Relaxed point defects in Bi3NiGe2Sb3O18 (P321)

Each is one defect in a periodic cell, named by the atoms that it adds and removes. Nearby atoms may have rearranged, and its site needn't be the most stable one. Unless it was free, the lattice is the bulk crystal's, which may come from another functional.

O in place of one Ni atom (Bi9Ge6Ni2O55Sb9, charge -4), loosely relaxed in r2SCAN:
81
Lattice="8.8612 0 -5.0072 -4.4306 7.674 -5.0072 4.4306 7.674 5.0072" pbc="T T T"
O 3.122 6.833 -8.307
O 4.374 11.193 -6.454
O 5.887 3.137 -6.35
O 7.545 6.011 -6.415
O -0.202 8.69 -6.397
O 1.369 5.796 -6.321
O 6.046 8.374 -6.176
O 3.075 8.729 -6.181
O 4.137 5.915 -5.977
Bi 5.867 5.158 -4.973
Bi 1.567 7.749 -5.012
Bi 5.926 10.159 -5.037
O 7.967 14.072 -4.678
O 8.572 1.683 -3.829
O -2.847 7.122 -3.75
O 4.285 4.153 -3.564
O 1.446 4.509 -3.55
O 8.66 6.66 -3.601
O 1.467 9.607 -3.596
O 3.227 11.85 -3.595
O 5.835 1.862 -3.499
O 7.537 4.196 -3.47
O -0.105 6.743 -3.463
O 5.814 6.966 -3.466
O 4.378 9.234 -3.467
O 7.6 9.31 -3.547
O -1.298 9.371 -3.5
O 3.118 6.87 -3.436
O 8.764 11.847 -3.367
O 5.936 12.179 -3.441
Sb 7.449 2.44 -2.477
Ge 4.446 2.594 -2.466
Ge 8.852 5.079 -2.514
Ge -0.016 5.162 -2.486
Sb 2.967 5.154 -2.46
Sb -1.571 7.696 -2.456
Sb 7.377 7.658 -2.47
Ge 0.03 10.236 -2.491
Sb 2.984 10.233 -2.472
Ge 4.455 12.815 -2.474
Ni 4.446 7.688 -2.413
Ge 8.863 10.209 -2.436
Sb 7.42 12.816 -2.265
O 10.308 5.816 -1.518
O 3.093 13.71 -1.477
O 5.876 3.28 -1.436
O -0.121 3.542 -1.436
O 3.164 3.51 -1.415
O 1.43 5.779 -1.361
O 7.614 6.015 -1.384
O 4.331 6.113 -1.378
O 5.878 8.359 -1.382
O 3.147 8.58 -1.374
O 8.753 8.604 -1.418
O -0.084 8.671 -1.439
O 1.454 10.889 -1.446
O 7.535 11.025 -1.36
O -1.228 11.218 -1.415
O 4.287 11.244 -1.384
Bi 5.928 5.073 -0.013
Bi 1.441 7.715 -0.031
Bi 10.515 7.653 -0.002
Bi 5.894 10.232 0.037
Bi 1.367 2.418 0.082
Bi 1.266 13.05 0.119
O 3.14 6.775 1.314
O 5.88 7.098 1.291
O 4.273 4.081 1.353
O 1.428 4.438 1.389
O 8.738 6.699 1.427
O 4.254 9.267 1.365
O 7.591 9.361 1.431
O 1.405 9.611 1.438
O 3.13 11.913 1.454
Ni 4.439 7.684 2.346
Sb 2.975 5.131 2.416
Sb 7.373 7.689 2.472
Sb 2.961 10.246 2.495
O 4.486 6.077 3.244
O 5.786 8.372 3.446
O 3.125 8.503 3.429

O in place of one Ni atom (Bi9Ge6Ni2O55Sb9, charge +3, atomic moments summing to 0.9 μB), loosely relaxed in r2SCAN:
81
Lattice="8.8612 0 -5.0072 -4.4306 7.674 -5.0072 4.4306 7.674 5.0072" pbc="T T T"
O 4.151 7.707 -8.051
O 4.386 11.089 -6.379
O 7.635 11.167 -6.372
O 1.451 5.969 -6.341
O 5.973 8.479 -6.325
O -0.167 8.651 -6.282
O 4.324 5.924 -6.135
O 2.941 8.623 -6.035
Bi 6.009 10.165 -5.051
Bi 5.92 5.043 -5.03
Bi 1.413 7.726 -4.945
O -2.784 6.973 -3.866
O 1.417 4.435 -3.66
O 8.671 6.585 -3.653
O -0.06 6.777 -3.661
O 8.433 1.272 -3.602
O 4.277 4.126 -3.583
O 3.013 6.87 -3.644
O 5.773 6.924 -3.623
O 4.427 9.264 -3.594
O 7.576 9.262 -3.648
O -1.291 9.395 -3.592
O 1.458 9.534 -3.646
O 3.195 11.904 -3.609
O 7.651 14.504 -3.59
O 7.704 3.955 -3.488
O 8.737 11.849 -3.497
O 5.978 12.33 -3.472
O 5.83 1.844 -3.417
Ge -0.011 5.112 -2.582
Sb 2.925 5.163 -2.588
Sb 7.324 7.564 -2.596
Ni 4.419 7.688 -2.572
Sb 3.039 10.24 -2.56
Ge 4.413 2.593 -2.453
Ge 8.891 5.04 -2.512
Sb -1.575 7.739 -2.535
Ge 0.027 10.225 -2.51
Ge 8.832 10.19 -2.548
Ge 4.458 12.837 -2.494
Sb 7.307 2.463 -2.256
Sb 7.479 12.82 -2.28
O -1.308 6.03 -1.596
O -0.173 3.561 -1.502
O 1.396 5.759 -1.492
O 7.573 5.939 -1.464
O 4.244 6.155 -1.511
O 5.819 8.262 -1.49
O 11.962 8.539 -1.452
O -0.084 8.632 -1.503
O 3.175 8.582 -1.502
O 8.636 8.593 -1.494
O 1.499 10.858 -1.481
O 7.499 11.017 -1.453
O 1.385 0.751 -1.42
O 5.783 3.321 -1.352
O 3.09 3.511 -1.418
O 10.272 5.779 -1.404
O 10.256 10.78 -1.418
O 4.371 11.244 -1.448
O 3.128 13.66 -1.384
O -0.094 13.837 -1.36
Bi 1.505 2.652 -0.082
Bi 1.488 7.657 -0.066
Bi 10.186 7.739 -0.117
Bi 5.864 5.216 0.021
Bi 5.876 10.143 -0.016
Bi 1.509 12.801 0.01
O 3.129 11.853 1.349
O 4.282 9.197 1.42
O 1.391 9.55 1.385
O 4.338 4.149 1.49
O 1.505 4.474 1.456
O 8.675 6.731 1.482
O 3.174 6.798 1.479
O 5.833 7.031 1.493
O 7.581 9.33 1.523
Ni 4.431 7.693 2.535
Sb 2.928 10.189 2.472
Sb 2.997 5.159 2.558
Sb 7.341 7.678 2.589

O in place of one Ni atom (Bi9Ge6Ni2O55Sb9, charge +1, atomic moments summing to 0.9 μB), loosely relaxed in r2SCAN:
81
Lattice="8.8612 0 -5.0072 -4.4306 7.674 -5.0072 4.4306 7.674 5.0072" pbc="T T T"
O 4.208 7.696 -8.055
O 4.34 11.103 -6.417
O 1.444 5.989 -6.317
O 6.009 8.5 -6.333
O -0.184 8.654 -6.296
O 4.313 5.929 -6.132
O 2.92 8.639 -6.055
Bi 6.023 10.194 -5.063
Bi 5.918 5.078 -5.029
Bi 1.423 7.727 -4.941
O -2.762 7.017 -3.86
O 8.673 6.57 -3.661
O 1.477 9.519 -3.661
O 8.451 1.271 -3.618
O 7.687 3.945 -3.559
O 4.267 4.123 -3.571
O 1.42 4.453 -3.641
O -0.069 6.771 -3.638
O 3.017 6.867 -3.608
O 5.777 6.921 -3.593
O 4.428 9.228 -3.554
O 7.603 9.243 -3.606
O -1.26 9.395 -3.614
O 3.228 11.882 -3.614
O 7.673 14.485 -3.582
O 8.7 11.823 -3.472
O 5.807 1.825 -3.431
O 5.964 12.374 -3.429
Ge -0.01 5.121 -2.565
Sb 2.923 5.154 -2.561
Sb 7.345 7.568 -2.586
Sb 3.059 10.222 -2.559
Ge 4.401 2.581 -2.455
Ge 8.878 5.002 -2.54
Ni 4.418 7.675 -2.536
Sb -1.557 7.76 -2.52
Ge 0.043 10.239 -2.546
Ge 8.819 10.191 -2.511
Ge 4.443 12.851 -2.482
Sb 7.309 2.46 -2.306
Sb 7.476 12.82 -2.27
O -1.306 6.045 -1.573
O -0.159 3.567 -1.468
O 1.399 5.772 -1.468
O 7.581 5.926 -1.493
O 4.252 6.119 -1.483
O 5.836 8.251 -1.47
O 11.943 8.543 -1.452
O 3.175 8.575 -1.463
O -0.063 8.653 -1.513
O 1.513 10.855 -1.535
O 1.361 0.742 -1.437
O 5.781 3.309 -1.378
O 3.069 3.492 -1.414
O 10.271 5.75 -1.435
O 8.661 8.576 -1.449
O 10.257 10.798 -1.395
O 7.508 11.032 -1.397
O -1.176 11.182 -1.417
O 4.355 11.259 -1.429
O 3.126 13.683 -1.399
Bi 1.495 2.613 -0.072
Bi 1.479 7.691 -0.052
Bi 10.212 7.69 -0.103
Bi 5.883 5.202 0.01
Bi 5.869 10.143 -0.014
Bi 1.466 12.779 0.012
O 4.336 4.153 1.413
O 1.502 4.449 1.424
O 3.145 6.809 1.446
O 4.267 9.229 1.436
O 1.393 9.576 1.408
O 3.141 11.865 1.387
O 8.65 6.733 1.459
O 5.809 7.038 1.474
O 7.566 9.331 1.518
Sb 2.999 5.154 2.513
Ni 4.398 7.7 2.514
Sb 2.93 10.21 2.494
Sb 7.319 7.68 2.573
O 4.318 6.161 3.587

O in place of one Ni atom (Bi9Ge6Ni2O55Sb9, charge -1, atomic moments summing to 0.9 μB), loosely relaxed in r2SCAN:
81
Lattice="8.8612 0 -5.0072 -4.4306 7.674 -5.0072 4.4306 7.674 5.0072" pbc="T T T"
O 4.41 9.248 -8.35
O 4.705 8.104 -7.543
O 5.801 8.414 -6.67
O 7.494 6.023 -6.54
O -0.178 8.674 -6.413
O 7.586 11.18 -6.433
O 4.331 11.317 -6.338
O 4.222 5.935 -6.226
O 3.095 8.894 -5.998
Bi 5.808 5.106 -5.077
Bi 1.583 7.679 -5.046
Bi 5.876 10.307 -4.903
O -2.803 6.985 -3.918
O 7.457 14.292 -3.775
O -1.275 9.349 -3.652
O 4.252 4.105 -3.581
O 1.441 4.442 -3.578
O -0.063 6.633 -3.609
O 8.675 6.648 -3.642
O 5.796 6.988 -3.58
O 7.562 9.302 -3.641
O 1.416 9.509 -3.564
O 3.139 11.807 -3.57
O 8.741 11.781 -3.557
O 5.846 12.043 -3.557
O 7.688 4.066 -3.545
O 3.13 6.828 -3.529
O 4.368 9.231 -3.474
O 5.929 1.852 -3.421
Sb -1.459 7.622 -2.689
Ge 4.432 2.553 -2.501
Ge -0.015 5.092 -2.521
Sb 2.947 5.15 -2.515
Ge 8.888 5.109 -2.526
Ni 4.435 7.661 -2.47
Sb 7.344 7.652 -2.547
Ge -0.024 10.215 -2.511
Sb 2.944 10.164 -2.481
Ge 8.819 10.201 -2.505
Ge 4.417 12.749 -2.503
Sb 7.44 12.861 -2.507
Sb 7.364 2.6 -2.286
O 1.422 0.749 -1.5
O 10.312 5.824 -1.457
O 7.568 6.006 -1.48
O -0.269 8.632 -1.466
O 8.639 8.644 -1.47
O 7.498 11.097 -1.492
O 5.837 13.439 -1.49
O 3.119 13.678 -1.457
O 5.769 3.358 -1.4
O 3.103 3.474 -1.428
O -0.167 3.552 -1.43
O 1.406 5.747 -1.412
O 4.305 6.091 -1.43
O 5.84 8.309 -1.423
O 3.14 8.512 -1.405
O 12.033 8.543 -1.419
O 1.412 10.775 -1.408
O 10.265 10.835 -1.413
O 4.25 11.205 -1.39
Bi 1.521 2.613 -0.094
Bi 5.916 5.191 0.013
Bi 1.454 7.675 0.001
Bi 5.924 10.21 -0.049
Bi 1.465 12.777 -0.015
Bi 10.405 7.607 0.065
O 4.319 4.129 1.426
O 1.491 4.491 1.414
O 8.675 6.631 1.393
O 3.149 6.824 1.425
O 5.835 7.049 1.419
O 4.298 9.246 1.438
O 7.63 9.309 1.402
O 1.408 9.529 1.438
O 3.139 11.832 1.415
Sb 3.002 5.163 2.501
Ni 4.446 7.711 2.486
Sb 7.376 7.668 2.491
Sb 2.936 10.189 2.511
O 4.378 6.138 3.527

O in place of one Ni atom (Bi9Ge6Ni2O55Sb9, charge -3, atomic moments summing to 0.9 μB), loosely relaxed in r2SCAN:
81
Lattice="8.8612 0 -5.0072 -4.4306 7.674 -5.0072 4.4306 7.674 5.0072" pbc="T T T"
O 2.964 6.849 -8.307
O 7.535 6.008 -6.418
O 4.365 11.196 -6.42
O 1.392 5.794 -6.314
O 6.033 8.396 -6.231
O 3.036 8.707 -6.236
O 4.212 5.916 -6.071
Bi 5.938 10.156 -5.061
Bi 5.884 5.123 -4.976
Bi 1.547 7.77 -5.011
O 7.99 14.271 -4.506
O 8.61 1.682 -3.789
O -2.842 7.047 -3.77
O 4.264 4.153 -3.586
O 8.693 6.663 -3.581
O 7.611 9.286 -3.567
O 1.472 9.616 -3.611
O 3.232 11.868 -3.594
O 5.831 1.907 -3.537
O 7.577 4.206 -3.465
O 1.435 4.493 -3.545
O -0.124 6.715 -3.479
O 3.115 6.859 -3.463
O 5.807 6.948 -3.503
O 4.374 9.223 -3.498
O -1.29 9.36 -3.518
O 8.737 11.852 -3.409
O 5.955 12.209 -3.447
Sb 7.451 2.466 -2.481
Ge 4.438 2.605 -2.477
Ge 8.875 5.087 -2.48
Ge -0.014 5.158 -2.478
Sb 2.961 5.154 -2.471
Sb 7.354 7.635 -2.505
Sb -1.573 7.68 -2.479
Ge 0.038 10.225 -2.493
Sb 3 10.232 -2.495
Ge 8.863 10.213 -2.492
Ge 4.471 12.819 -2.482
Ni 4.44 7.678 -2.44
Sb 7.418 12.753 -2.226
O 10.329 5.817 -1.452
O -0.083 8.653 -1.45
O 4.237 1.029 -1.402
O 5.873 3.285 -1.449
O -0.151 3.547 -1.433
O 3.172 3.519 -1.42
O 1.426 5.775 -1.363
O 7.622 6.03 -1.375
O 4.325 6.115 -1.392
O 5.875 8.349 -1.403
O 3.158 8.573 -1.399
O 8.719 8.617 -1.438
O 10.301 10.792 -1.368
O 1.475 10.862 -1.447
O 7.549 10.988 -1.354
O -1.216 11.197 -1.403
O 4.297 11.245 -1.397
O 3.123 13.712 -1.447
Bi 1.455 7.703 -0.051
Bi 10.3 7.804 -0.076
Bi 5.916 5.077 -0.018
Bi 5.876 10.206 0.043
Bi 1.369 2.462 0.097
Bi 1.461 12.935 0.096
O 4.292 4.098 1.388
O 1.449 4.448 1.436
O 8.726 6.721 1.442
O 3.15 6.773 1.36
O 5.863 7.066 1.353
O 4.264 9.243 1.387
O 7.592 9.346 1.417
O 1.414 9.609 1.414
O 3.139 11.893 1.436
Ni 4.433 7.675 2.402
Sb 2.995 5.138 2.465
Sb 7.359 7.697 2.499
Sb 2.962 10.227 2.493
O 4.455 6.1 3.371
O 5.788 8.386 3.482
O 3.1 8.509 3.461

O in place of one Bi atom (Bi8Ge6Ni3O55Sb9, charge -1), loosely relaxed in r2SCAN:
81
Lattice="8.8612 0 -5.0072 -4.4306 7.674 -5.0072 4.4306 7.674 5.0072" pbc="T T T"
Ni 4.457 7.632 -7.487
O 5.864 8.307 -6.462
O 5.891 3.176 -6.419
O 7.54 5.991 -6.414
O 4.381 6.057 -6.449
O 3.237 8.485 -6.396
O 4.303 11.215 -6.405
O 7.598 11.181 -6.428
Bi 5.962 5.1 -5.045
Bi 5.938 10.242 -5.007
O 2.47 7.834 -4.533
O 3.134 7.068 -3.783
O 4.246 4.095 -3.553
O 7.616 4.109 -3.569
O 1.437 4.438 -3.585
O -0.241 6.618 -3.599
O 8.688 6.652 -3.619
O -3.038 6.992 -3.595
O 5.831 7.04 -3.614
O 7.589 9.313 -3.575
O -1.333 9.36 -3.551
O 8.722 11.784 -3.555
O 3.141 11.898 -3.627
O 5.882 12.124 -3.64
O 8.737 1.515 -3.508
O 5.86 1.864 -3.529
O 4.411 9.34 -3.507
O 1.407 9.625 -3.548
O 7.578 14.455 -3.546
Ge -0.042 5.12 -2.555
Ni 4.455 7.765 -2.554
Sb 2.915 5.021 -2.453
Ge 8.866 5.083 -2.516
Sb -1.481 7.653 -2.544
Sb 7.368 7.653 -2.519
Ge -0.01 10.232 -2.504
Sb 2.935 10.25 -2.522
Ge 8.865 10.218 -2.491
Ge 4.458 12.802 -2.485
Sb 7.382 12.8 -2.473
Ge 4.424 2.506 -2.448
Sb 7.39 2.488 -2.418
O 4.23 6.166 -1.614
O 1.41 5.83 -1.491
O 7.567 5.989 -1.462
O 3.129 8.562 -1.492
O 3.093 13.66 -1.472
O 1.386 0.67 -1.432
O 4.197 1.018 -1.408
O 5.866 3.228 -1.408
O -0.13 3.559 -1.45
O 10.282 5.787 -1.443
O 5.847 8.304 -1.419
O 12.019 8.529 -1.429
O 8.701 8.633 -1.425
O -0.174 8.662 -1.418
O 1.425 10.908 -1.396
O 7.602 11.12 -1.403
O 4.248 11.229 -1.441
O 5.856 13.368 -1.441
O -0.108 13.792 -1.431
O 3.14 3.464 -1.335
Bi 1.45 2.489 0.043
Bi 1.485 7.706 -0.019
Bi 5.924 10.21 -0.02
Bi 1.502 12.81 -0.003
Bi 5.929 5.117 0.052
Bi 10.357 7.655 0.066
O 4.299 4.148 1.431
O 1.456 4.463 1.42
O 8.699 6.686 1.408
O 3.152 6.801 1.424
O 4.334 9.206 1.442
O 7.542 9.336 1.402
O 3.143 11.804 1.395
O 5.849 6.992 1.456
O 1.432 9.533 1.45
Sb 2.971 5.154 2.503
Ni 4.442 7.666 2.508
Sb 7.378 7.683 2.533
Sb 2.986 10.18 2.511

O in place of one Bi atom (Bi8Ge6Ni3O55Sb9, charge -3), loosely relaxed in r2SCAN:
81
Lattice="8.8612 0 -5.0072 -4.4306 7.674 -5.0072 4.4306 7.674 5.0072" pbc="T T T"
Ni 4.438 7.687 -7.533
O 4.364 6.106 -6.481
O 5.848 8.341 -6.484
O 3.218 8.542 -6.459
O 5.899 3.213 -6.427
O 7.544 6.019 -6.389
O 4.309 11.227 -6.427
Bi 5.916 5.164 -5.014
Bi 5.885 10.206 -4.997
O 2.218 7.323 -4.175
O 3.33 6.715 -3.743
O 8.746 1.558 -3.598
O 5.85 1.891 -3.574
O 4.26 4.108 -3.563
O 7.594 4.159 -3.567
O -0.308 6.595 -3.618
O 8.7 6.682 -3.578
O -3.033 6.998 -3.617
O 7.6 9.328 -3.564
O -1.338 9.37 -3.555
O 1.372 9.722 -3.626
O 8.722 11.815 -3.559
O 3.184 11.863 -3.637
O 5.897 12.116 -3.648
O 7.567 14.476 -3.567
O 1.44 4.453 -3.52
O 5.89 7.012 -3.542
O 4.37 9.246 -3.546
Sb -1.502 7.654 -2.556
Sb 2.917 10.183 -2.575
Ge 4.413 2.535 -2.48
Sb 7.396 2.496 -2.459
Ge -0.026 5.143 -2.537
Sb 2.955 5.104 -2.462
Ge 8.856 5.107 -2.51
Ni 4.468 7.683 -2.499
Sb 7.39 7.686 -2.463
Ge 0.009 10.254 -2.525
Ge 8.883 10.252 -2.5
Ge 4.45 12.759 -2.509
Sb 7.375 12.828 -2.476
O 5.865 3.25 -1.455
O 1.421 5.852 -1.455
O 4.309 6.113 -1.456
O 3.095 8.505 -1.51
O 4.239 11.168 -1.474
O 3.099 13.652 -1.5
O 1.395 0.676 -1.446
O 4.193 1.037 -1.439
O 3.148 3.495 -1.37
O -0.142 3.575 -1.427
O 10.281 5.793 -1.427
O 7.587 6.011 -1.418
O 12.016 8.546 -1.43
O -0.177 8.663 -1.449
O 8.765 8.667 -1.43
O 1.442 10.87 -1.387
O 7.619 11.146 -1.407
O -1.266 11.182 -1.43
O 5.83 13.336 -1.445
O -0.114 13.804 -1.427
O 5.942 8.384 -1.344
Bi 1.477 2.513 0.018
Bi 5.91 5.093 0.02
Bi 1.477 7.721 -0.05
Bi 5.918 10.239 -0.034
Bi 1.522 12.805 -0.004
Bi 10.355 7.678 0.064
O 4.262 4.185 1.419
O 1.442 4.481 1.422
O 8.703 6.681 1.398
O 3.129 6.824 1.444
O 4.335 9.22 1.443
O 7.544 9.332 1.373
O 1.444 9.575 1.437
O 3.158 11.813 1.403
O 5.837 6.985 1.457
Sb 2.958 5.168 2.513
Ni 4.439 7.675 2.507
Sb 7.381 7.685 2.509
Sb 2.989 10.2 2.515

O in place of one Bi atom (Bi8Ge6Ni3O55Sb9, charge -2, atomic moments summing to 0.8 μB), loosely relaxed in r2SCAN:
81
Lattice="8.8612 0 -5.0072 -4.4306 7.674 -5.0072 4.4306 7.674 5.0072" pbc="T T T"
Ni 4.451 7.677 -7.52
O 4.36 6.104 -6.456
O 5.854 8.338 -6.472
O 3.226 8.535 -6.46
O 5.895 3.205 -6.427
O 7.544 6.008 -6.394
O 4.308 11.231 -6.43
O 7.591 11.186 -6.432
Bi 5.937 5.131 -5.036
Bi 5.903 10.232 -5.014
O 2.296 7.377 -4.398
O 3.195 6.811 -3.698
O 5.894 12.128 -3.65
O 8.753 1.541 -3.582
O 5.859 1.889 -3.576
O 7.605 4.147 -3.578
O -0.22 6.629 -3.567
O 8.689 6.681 -3.602
O -3.012 6.995 -3.598
O 5.846 7.026 -3.572
O 7.588 9.33 -3.572
O -1.332 9.369 -3.55
O 1.381 9.68 -3.586
O 8.723 11.807 -3.555
O 3.169 11.88 -3.635
O 7.58 14.472 -3.569
O 4.245 4.102 -3.543
O 1.452 4.453 -3.534
O 4.352 9.269 -3.548
Ge 4.432 2.506 -2.47
Sb 7.402 2.495 -2.458
Ge -0.024 5.13 -2.524
Ge 8.86 5.106 -2.518
Sb -1.486 7.665 -2.541
Ni 4.457 7.732 -2.51
Sb 7.371 7.68 -2.495
Ge 0.007 10.25 -2.511
Sb 2.915 10.218 -2.548
Ge 8.869 10.241 -2.495
Ge 4.456 12.779 -2.506
Sb 7.382 12.826 -2.479
Sb 2.941 5.031 -2.408
O 4.273 6.134 -1.515
O 3.103 8.534 -1.499
O 4.252 11.192 -1.47
O 3.102 13.653 -1.491
O 1.394 0.668 -1.443
O 4.213 1.008 -1.44
O 5.874 3.237 -1.443
O -0.136 3.566 -1.432
O 1.426 5.826 -1.437
O 10.278 5.799 -1.44
O 7.573 6.011 -1.445
O 5.876 8.359 -1.393
O 12.017 8.543 -1.436
O -0.179 8.673 -1.419
O 8.722 8.66 -1.426
O 1.436 10.888 -1.373
O 7.611 11.146 -1.405
O 5.841 13.355 -1.449
O -0.115 13.806 -1.435
O 3.167 3.448 -1.33
Bi 1.468 2.484 0.044
Bi 5.923 5.092 0.036
Bi 1.48 7.724 -0.018
Bi 5.923 10.24 -0.023
Bi 1.509 12.811 -0.012
Bi 10.356 7.67 0.061
O 4.281 4.175 1.429
O 1.447 4.477 1.419
O 8.701 6.681 1.391
O 3.136 6.819 1.431
O 5.84 6.987 1.448
O 4.335 9.221 1.436
O 7.543 9.333 1.384
O 1.436 9.564 1.447
O 3.161 11.825 1.404
Sb 2.961 5.166 2.506
Ni 4.439 7.675 2.501
Sb 7.379 7.678 2.51
Sb 2.991 10.197 2.511

O in place of one Sb atom (Bi9Ge6Ni3O55Sb8, charge +1, atomic moments summing to 1.8 μB), loosely relaxed in r2SCAN:
81
Lattice="8.8612 0 -5.0072 -4.4306 7.674 -5.0072 4.4306 7.674 5.0072" pbc="T T T"
O 4.41 9.198 -8.471
O 5.927 6.871 -8.275
Ni 4.465 7.662 -7.363
O 5.873 3.198 -6.425
O 3.107 8.548 -6.408
O -0.164 8.673 -6.419
O 4.341 11.229 -6.426
O 7.582 11.197 -6.411
O 4.272 6.095 -6.327
O 5.668 8.252 -6.158
Bi 1.453 7.693 -4.979
Bi 5.966 10.325 -4.997
Bi 5.856 5.079 -4.946
O -0.116 6.59 -3.786
O 5.879 1.902 -3.564
O 4.308 4.156 -3.565
O 7.618 4.154 -3.577
O 1.49 4.496 -3.635
O 8.667 6.681 -3.647
O 3.152 6.829 -3.564
O 5.808 6.989 -3.563
O 4.345 9.238 -3.598
O 7.564 9.341 -3.583
O -1.361 9.406 -3.564
O 1.415 9.551 -3.584
O 8.74 11.793 -3.572
O 3.169 11.86 -3.644
O 5.905 12.18 -3.649
O 7.699 14.484 -3.538
Ge 0.006 5.126 -2.638
Ge 4.439 12.806 -2.555
Sb 7.427 2.526 -2.475
Ge 4.446 2.57 -2.486
Ge 8.875 5.123 -2.528
Sb 2.959 5.179 -2.485
O -1.806 7.117 -2.505
Ni 4.437 7.695 -2.507
Sb 7.356 7.669 -2.523
Ge -0.072 10.137 -2.508
Sb 2.97 10.212 -2.547
Ge 8.877 10.229 -2.502
Sb 7.425 12.819 -2.502
O -1.467 5.982 -1.69
O -0.175 3.653 -1.461
O 10.291 5.821 -1.472
O 1.369 5.858 -1.495
O 7.569 6.009 -1.463
O 4.319 11.226 -1.501
O 5.856 13.473 -1.496
O 3.132 13.668 -1.486
O 1.415 0.661 -1.394
O 5.889 3.216 -1.414
O 3.167 3.522 -1.416
O 4.313 6.158 -1.432
O 5.845 8.36 -1.447
O 3.151 8.575 -1.446
O 8.711 8.645 -1.438
O 12.022 8.564 -1.426
O -0.095 8.703 -1.364
O 1.466 10.907 -1.447
O 7.586 11.154 -1.429
O -0.112 13.809 -1.438
Bi 1.402 7.752 -0.101
Bi 1.52 12.695 -0.108
Bi 5.89 5.138 0.016
Bi 10.378 7.689 -0.009
Bi 5.893 10.211 -0.018
Bi 1.573 2.505 0.128
O 3.195 11.792 1.303
O 1.461 4.486 1.402
O 8.687 6.706 1.387
O 3.161 6.84 1.416
O 5.83 7.015 1.44
O 7.58 9.357 1.444
O 1.437 9.561 1.433
O 4.328 4.137 1.458
O 4.361 9.241 1.474
Sb 2.987 5.172 2.477
Ni 4.441 7.689 2.514
Sb 7.357 7.687 2.501
Sb 2.985 10.219 2.507

O in place of one Sb atom (Bi9Ge6Ni3O55Sb8, charge +3), loosely relaxed in r2SCAN:
81
Lattice="8.8612 0 -5.0072 -4.4306 7.674 -5.0072 4.4306 7.674 5.0072" pbc="T T T"
O 3.276 6.834 -8.532
O 4.387 9.235 -8.421
O 5.913 6.905 -8.225
Ni 4.456 7.718 -7.292
O -0.117 8.63 -6.373
O 7.517 11.126 -6.379
O 4.354 11.221 -6.362
O 4.284 6.114 -6.318
O 3.05 8.546 -6.347
O 5.744 8.428 -6.175
Bi 5.917 10.206 -5.05
Bi 1.431 7.638 -4.957
Bi 5.832 5.079 -4.949
O -0.087 6.683 -3.792
O 8.695 6.694 -3.665
O 5.91 12.094 -3.655
O 1.5 4.487 -3.625
O 3.132 6.829 -3.592
O 5.802 6.965 -3.555
O 4.36 9.258 -3.608
O -1.353 9.39 -3.589
O 7.511 9.359 -3.644
O 1.422 9.492 -3.622
O 8.755 11.799 -3.603
O 3.142 11.858 -3.646
O 5.878 1.906 -3.532
O 4.307 4.145 -3.541
O 7.617 4.168 -3.52
Ge 0.021 5.17 -2.675
Sb 2.964 10.209 -2.559
Ge 4.439 12.779 -2.573
Ge 8.882 5.13 -2.512
Sb 2.96 5.164 -2.478
O -1.813 7.123 -2.496
Ni 4.431 7.695 -2.523
Sb 7.35 7.667 -2.549
Ge -0.077 10.091 -2.5
Ge 8.874 10.243 -2.541
Sb 7.453 12.825 -2.526
Sb 7.404 2.544 -2.432
Ge 4.451 2.567 -2.449
O -1.476 5.977 -1.703
O -0.148 3.675 -1.466
O 10.295 5.823 -1.474
O 1.378 5.897 -1.493
O 7.584 6.026 -1.459
O 4.308 6.17 -1.453
O 5.834 8.367 -1.469
O 3.134 8.567 -1.454
O 8.697 8.665 -1.503
O 1.448 10.885 -1.467
O 10.307 10.869 -1.462
O 4.315 11.211 -1.497
O 5.868 13.474 -1.516
O 3.145 13.646 -1.487
O 1.402 0.663 -1.391
O 5.877 3.231 -1.375
O 3.158 3.514 -1.377
O -0.025 8.627 -1.38
O 7.601 11.166 -1.446
Bi 1.423 7.752 -0.091
Bi 1.515 12.693 -0.126
Bi 5.891 5.153 0.025
Bi 10.392 7.71 0.009
Bi 5.919 10.215 -0.035
Bi 1.571 2.497 0.139
O 3.204 11.831 1.295
O 1.452 4.449 1.405
O 8.702 6.689 1.391
O 3.137 6.837 1.386
O 5.835 7.022 1.449
O 1.446 9.559 1.377
O 4.316 4.109 1.501
O 4.365 9.254 1.452
O 7.593 9.346 1.499
Sb 2.969 5.148 2.492
Ni 4.428 7.703 2.497
Sb 7.372 7.665 2.518
Sb 3.002 10.245 2.492
O 4.302 6.136 3.547
O 3.153 8.577 3.556
